Relaxed structures from a DFT study of TiI4 adsorbed on amorphous SiO2 with 4.1 OH per nm²

They can include metastable forms and reference structures, such as a clean host or a free molecule. Learned potentials proposed many of the starting structures, and made any amorphous part.

A slab (H12I4O60Si29Ti), relaxed in r2SCAN+rVV10 with the first 34 atoms held:
106
Lattice="12.0481 0 0 -0.1842 12.0409 0 0 0 32" pbc="T T F"
H 6.495 8.504 5
H 1.397 2.37 5.221
H 5.891 4.253 5.189
H 11.44 11.547 5.236
O 0.269 11.591 5.618
O 0.771 2.226 5.933
O 8.161 3.645 6.092
H 10.633 4.226 6.212
Si 6.606 3.958 6.436
Si 6.571 8.685 6.449
Si 0.771 0.764 6.654
O 7.192 10.182 6.744
H 2.94 4.14 6.884
Si 9.444 3.98 7.027
O 5.941 2.668 7.147
O 7.549 7.546 7.092
O 5.076 8.57 7.086
O 2.237 0.405 7.21
O 6.488 5.182 7.481
O 9.145 0.083 7.704
O 11.695 0.874 7.784
O 9.067 5.368 7.81
O 3.884 10.753 7.875
O 9.703 2.679 7.951
Si 7.654 6.183 7.968
Si 7.948 10.878 8
Si 3.326 0.06 8.346
Si 10.2 1.178 8.301
Si 4.285 9.267 8.312
O 8.806 9.659 8.647
O 2.967 8.441 8.835
O 6.863 11.426 9.101
O 5.329 9.28 9.562
O 2.308 11.819 9.685
Si 3.016 4.301 8.331
O 3.001 5.895 8.471
O 4.471 1.167 8.662
Si 5.363 2.519 8.666
O 4.391 3.757 8.984
O 1.818 3.582 9.152
O 7.316 6.411 9.535
Si 2.839 7.024 9.586
O 6.534 2.631 9.802
O 10.364 1.101 9.9
Si 9.202 9.477 10.214
O 1.402 6.783 10.305
O 11.75 3.288 10.549
O 10.689 9.991 10.496
O 4.127 7.04 10.585
O 9.064 3.199 10.737
Si 1.319 3.316 10.674
O 9 7.96 10.706
Si 7.119 11.499 10.706
Si 10.472 2.377 10.9
Si 7.649 7.096 10.947
Si 4.957 8.407 10.918
O 7.988 0.872 11.013
Si 7.639 2.445 10.972
Si 2.014 0.285 11.141
O 8.182 10.363 11.102
O 1.959 1.916 11.22
O 0.335 11.79 11.363
O 6.413 8.01 11.483
O 1.726 4.57 11.644
Si 1.194 6.11 11.78
Si 11.447 10.566 11.803
O 5.892 11.371 11.756
O 3.997 9.28 11.87
O 7.93 6.068 12.168
O 0.256 9.316 12.349
O 2.766 11.627 12.266
O 10.714 1.845 12.396
O 11.74 6.082 12.411
O 7.203 2.772 12.503
O 1.965 7.188 12.728
O 10.388 11.214 12.871
Si 3.37 10.29 12.97
Si 1.175 8.461 13.387
Si 5.948 11.332 13.405
Si 10.359 0.685 13.458
Si 8.238 6.549 13.684
O 9.721 7.162 13.725
O 8.789 0.915 13.803
Si 7.458 1.849 13.824
H 8.045 10.607 13.752
Si 11.221 6.575 13.891
O 2.289 9.511 13.894
O 7.136 10.328 13.918
O 4.568 10.734 13.947
O 6.256 0.791 13.987
I 4.706 5.409 14.24
H 7.153 8.606 14.176
O 7.17 7.63 14.302
O 0.133 7.786 14.43
H 7.845 4.43 14.739
O 11.306 0.778 14.756
O 7.961 5.415 14.812
O 11.225 5.29 14.87
O 7.575 2.884 15.067
H 11.418 1.619 15.203
H 10.829 5.422 15.74
H 6.943 2.923 15.803
Ti 6.415 6.507 16.046
I 4.84 8.372 16.84
I 8.639 7.43 17.301
I 6.074 4.526 17.756

A slab (H12I4O60Si29Ti), relaxed in r2SCAN+rVV10 with the first 34 atoms held:
106
Lattice="12.0481 0 0 -0.1842 12.0409 0 0 0 32" pbc="T T F"
H 6.495 8.504 5
H 1.397 2.37 5.221
H 5.891 4.253 5.189
H 11.44 11.547 5.236
O 0.269 11.591 5.618
O 0.771 2.226 5.933
O 8.161 3.645 6.092
H 10.633 4.226 6.212
Si 6.606 3.958 6.436
Si 6.571 8.685 6.449
Si 0.771 0.764 6.654
O 7.192 10.182 6.744
H 2.94 4.14 6.884
Si 9.444 3.98 7.027
O 5.941 2.668 7.147
O 7.549 7.546 7.092
O 5.076 8.57 7.086
O 2.237 0.405 7.21
O 6.488 5.182 7.481
O 9.145 0.083 7.704
O 11.695 0.874 7.784
O 9.067 5.368 7.81
O 3.884 10.753 7.875
O 9.703 2.679 7.951
Si 7.654 6.183 7.968
Si 7.948 10.878 8
Si 3.326 0.06 8.346
Si 10.2 1.178 8.301
Si 4.285 9.267 8.312
O 8.806 9.659 8.647
O 2.967 8.441 8.835
O 6.863 11.426 9.101
O 5.329 9.28 9.562
O 2.308 11.819 9.685
Si 3.005 4.293 8.332
O 2.997 5.889 8.472
O 4.473 1.165 8.662
Si 5.364 2.519 8.668
O 4.377 3.747 8.989
O 1.796 3.587 9.155
O 7.322 6.416 9.538
Si 2.845 7.024 9.579
O 6.533 2.646 9.803
O 10.363 1.089 9.901
Si 9.202 9.472 10.212
O 1.405 6.802 10.295
O 10.7 9.978 10.467
O 11.738 3.256 10.592
O 4.131 7.035 10.582
Si 1.306 3.308 10.677
O 9.001 7.96 10.713
Si 7.116 11.493 10.705
O 9.064 3.178 10.782
Si 10.461 2.337 10.936
Si 4.96 8.407 10.914
O 7.98 0.869 10.988
Si 7.625 2.438 10.987
Si 7.655 7.086 10.966
Si 2.019 0.288 11.14
O 8.192 10.367 11.103
O 1.974 1.92 11.222
O 0.338 11.795 11.348
O 6.407 8.003 11.488
O 1.697 4.579 11.637
O 5.885 11.355 11.748
Si 1.18 6.123 11.757
Si 11.468 10.549 11.766
O 3.978 9.27 11.857
O 7.926 6.062 12.182
O 0.31 9.303 12.279
O 2.764 11.629 12.27
O 10.711 1.774 12.426
O 11.717 6.143 12.364
O 7.151 2.74 12.506
O 1.975 7.158 12.74
O 10.417 11.155 12.858
Si 3.372 10.288 12.962
Si 1.192 8.462 13.354
Si 5.945 11.312 13.402
Si 10.281 0.601 13.456
I 4.748 4.93 13.593
H 8.011 10.483 13.626
O 8.702 0.803 13.712
Si 8.229 6.51 13.733
O 9.695 7.229 13.724
Si 7.424 1.822 13.842
Si 11.184 6.648 13.837
O 2.293 9.504 13.89
O 7.109 10.285 13.9
O 4.564 10.705 13.947
O 6.206 0.769 13.983
H 7.045 8.413 14.135
O 7.117 7.472 14.363
O 0.124 7.823 14.394
O 8.346 5.178 14.664
O 11.107 0.69 14.842
O 11.086 5.398 14.877
H 7.683 3.696 15.002
H 11.85 4.823 15.024
H 9.258 5.029 14.971
O 7.572 2.732 15.143
I 1.586 2.843 15.079
H 10.765 1.257 15.536
Ti 3.502 4.434 15.728
I 2.576 6.59 16.698
I 4.977 3.287 17.428

A slab (H12I4O60Si29Ti), relaxed in r2SCAN+rVV10 with the first 34 atoms held:
106
Lattice="12.0481 0 0 -0.1842 12.0409 0 0 0 32" pbc="T T F"
H 6.495 8.504 5
H 1.397 2.37 5.221
H 5.891 4.253 5.189
H 11.44 11.547 5.236
O 0.269 11.591 5.618
O 0.771 2.226 5.933
O 8.161 3.645 6.092
H 10.633 4.226 6.212
Si 6.606 3.958 6.436
Si 6.571 8.685 6.449
Si 0.771 0.764 6.654
O 7.192 10.182 6.744
H 2.94 4.14 6.884
Si 9.444 3.98 7.027
O 5.941 2.668 7.147
O 7.549 7.546 7.092
O 5.076 8.57 7.086
O 2.237 0.405 7.21
O 6.488 5.182 7.481
O 9.145 0.083 7.704
O 11.695 0.874 7.784
O 9.067 5.368 7.81
O 3.884 10.753 7.875
O 9.703 2.679 7.951
Si 7.654 6.183 7.968
Si 7.948 10.878 8
Si 3.326 0.06 8.346
Si 10.2 1.178 8.301
Si 4.285 9.267 8.312
O 8.806 9.659 8.647
O 2.967 8.441 8.835
O 6.863 11.426 9.101
O 5.329 9.28 9.562
O 2.308 11.819 9.685
Si 3.008 4.296 8.332
O 3.008 5.892 8.467
O 4.473 1.165 8.662
Si 5.364 2.518 8.668
O 4.378 3.746 8.988
O 1.799 3.599 9.161
O 7.32 6.415 9.538
Si 2.85 7.023 9.578
O 6.533 2.646 9.801
O 10.362 1.092 9.901
Si 9.2 9.471 10.213
O 1.412 6.792 10.294
O 10.698 9.975 10.474
O 11.737 3.263 10.584
O 4.133 7.036 10.584
Si 1.304 3.312 10.68
O 8.998 7.958 10.713
Si 7.117 11.496 10.705
O 9.062 3.182 10.778
Si 10.46 2.345 10.931
Si 4.961 8.409 10.914
O 7.98 0.873 10.989
Si 7.623 2.441 10.987
Si 7.652 7.085 10.965
Si 2.015 0.288 11.138
O 8.191 10.369 11.103
O 1.968 1.92 11.218
O 0.336 11.791 11.351
O 6.407 8.004 11.49
O 1.695 4.574 11.653
O 5.886 11.359 11.748
Si 1.184 6.122 11.759
Si 11.464 10.549 11.773
O 3.981 9.271 11.858
O 7.919 6.059 12.182
O 0.305 9.304 12.292
O 2.763 11.628 12.267
O 10.714 1.784 12.419
O 11.717 6.158 12.355
O 7.148 2.747 12.505
O 1.979 7.161 12.739
O 10.412 11.159 12.863
Si 3.376 10.291 12.962
Si 1.198 8.464 13.357
Si 5.948 11.319 13.403
Si 10.291 0.613 13.452
H 8.017 10.503 13.646
O 8.712 0.818 13.712
Si 8.238 6.513 13.727
O 9.705 7.227 13.701
Si 7.43 1.831 13.84
I 4.697 4.986 13.778
Si 11.195 6.652 13.832
O 2.299 9.506 13.892
O 7.112 10.293 13.901
O 4.566 10.713 13.947
O 6.213 0.775 13.984
H 7.062 8.422 14.131
O 7.136 7.482 14.364
O 0.139 7.817 14.405
O 8.364 5.184 14.662
O 11.136 0.689 14.826
O 11.125 5.391 14.866
H 7.691 3.706 14.996
H 9.264 5.052 15.004
I 2.163 2.066 15.097
O 7.566 2.744 15.14
H 10.959 1.41 15.434
H 11.896 5.228 15.428
Ti 3.555 4.06 15.832
I 2.042 5.881 16.841
I 5.21 3.362 17.608

A slab (H12I4O60Si29Ti), relaxed in r2SCAN+rVV10 with the first 34 atoms held:
106
Lattice="12.0481 0 0 -0.1842 12.0409 0 0 0 32" pbc="T T F"
H 6.495 8.504 5
H 1.397 2.37 5.221
H 5.891 4.253 5.189
H 11.44 11.547 5.236
O 0.269 11.591 5.618
O 0.771 2.226 5.933
O 8.161 3.645 6.092
H 10.633 4.226 6.212
Si 6.606 3.958 6.436
Si 6.571 8.685 6.449
Si 0.771 0.764 6.654
O 7.192 10.182 6.744
H 2.94 4.14 6.884
Si 9.444 3.98 7.027
O 5.941 2.668 7.147
O 7.549 7.546 7.092
O 5.076 8.57 7.086
O 2.237 0.405 7.21
O 6.488 5.182 7.481
O 9.145 0.083 7.704
O 11.695 0.874 7.784
O 9.067 5.368 7.81
O 3.884 10.753 7.875
O 9.703 2.679 7.951
Si 7.654 6.183 7.968
Si 7.948 10.878 8
Si 3.326 0.06 8.346
Si 10.2 1.178 8.301
Si 4.285 9.267 8.312
O 8.806 9.659 8.647
O 2.967 8.441 8.835
O 6.863 11.426 9.101
O 5.329 9.28 9.562
O 2.308 11.819 9.685
Si 3.009 4.295 8.331
O 3.006 5.891 8.461
O 4.473 1.164 8.661
Si 5.364 2.518 8.669
O 4.381 3.748 8.987
O 1.804 3.593 9.16
O 7.311 6.427 9.53
Si 2.851 7.021 9.575
O 6.525 2.633 9.815
O 10.335 1.08 9.903
Si 9.204 9.472 10.213
O 1.41 6.791 10.286
O 10.695 9.981 10.49
O 11.731 3.251 10.559
O 4.138 7.028 10.575
Si 1.298 3.306 10.676
O 8.994 7.96 10.716
Si 7.105 11.482 10.704
O 9.048 3.172 10.762
Si 10.451 2.342 10.922
Si 4.957 8.404 10.913
Si 7.612 2.446 11.007
Si 7.646 7.086 10.959
Si 2.012 0.281 11.143
O 7.926 0.865 11.07
O 8.197 10.374 11.1
O 1.959 1.914 11.221
O 0.333 11.787 11.364
O 6.405 8.003 11.496
O 1.68 4.572 11.649
O 5.859 11.272 11.712
Si 1.172 6.122 11.75
Si 11.435 10.568 11.802
O 3.957 9.251 11.852
O 7.921 6.028 12.142
O 11.701 6.159 12.337
O 0.248 9.314 12.349
O 2.763 11.618 12.268
O 10.697 1.805 12.414
O 7.174 2.799 12.534
O 1.958 7.164 12.733
O 10.369 11.208 12.864
Si 3.364 10.273 12.961
Si 1.173 8.457 13.372
Si 5.949 11.259 13.362
Si 10.319 0.664 13.496
H 8.024 10.418 13.55
Si 8.24 6.407 13.7
O 9.688 7.153 13.729
Si 7.398 1.825 13.831
Si 11.197 6.615 13.833
O 6.216 0.744 13.86
O 8.76 0.944 13.856
O 2.285 9.495 13.893
O 7.129 10.266 13.876
O 4.572 10.676 13.938
H 7.017 8.249 14.183
O 7.108 7.306 14.386
O 0.135 7.776 14.423
O 8.391 5.008 14.535
O 11.249 0.737 14.803
O 11.162 5.325 14.825
H 7.589 3.723 14.928
H 9.259 4.888 14.962
O 7.303 2.784 15.154
H 10.987 1.339 15.512
H 11.837 5.192 15.493
I 5.449 4.614 17.001
I 6.356 0.269 17.221
I 9.805 3.029 17.248
Ti 7.159 2.699 17.397
I 7.146 2.881 19.972
